Relaxed crystal structures

ZnMnSe2 (P-4m2), relaxed in r2SCAN:
{"group": "P-4m2", "cell": {"a": 4.044, "c": 5.824}, "sites": [["Mn", "1a", 0, 0, 0], ["Zn", "1c", 0.5, 0.5, 0.5], ["Se", "2g", 0, 0.5, 0.2584]]}

ZnMn2Se3 (Imm2), relaxed in r2SCAN:
{"group": "Imm2", "cell": {"a": 12.283, "b": 4.064, "c": 5.821}, "sites": [["Zn", "2a", 0, 0, 0], ["Mn", "4c", 0.3348, 0, 0.0001], ["Se", "2b", 0, 0.5, 0.2406], ["Se", "4c", 0.1635, 0, 0.7568]]}

ZnMnSe2 (P-4m2), relaxed in PBEsol:
{"group": "P-4m2", "cell": {"a": 3.97, "c": 5.76}, "sites": [["Mn", "1a", 0, 0, 0], ["Zn", "1c", 0.5, 0.5, 0.5], ["Se", "2g", 0, 0.5, 0.2532]]}

MnSe2 (Pnnm), relaxed in r2SCAN:
{"group": "Pnnm", "cell": {"a": 5.225, "b": 6.407, "c": 4}, "sites": [["Mn", "2a", 0, 0, 0], ["Se", "4g", 0.1825, 0.3874, 0]]}
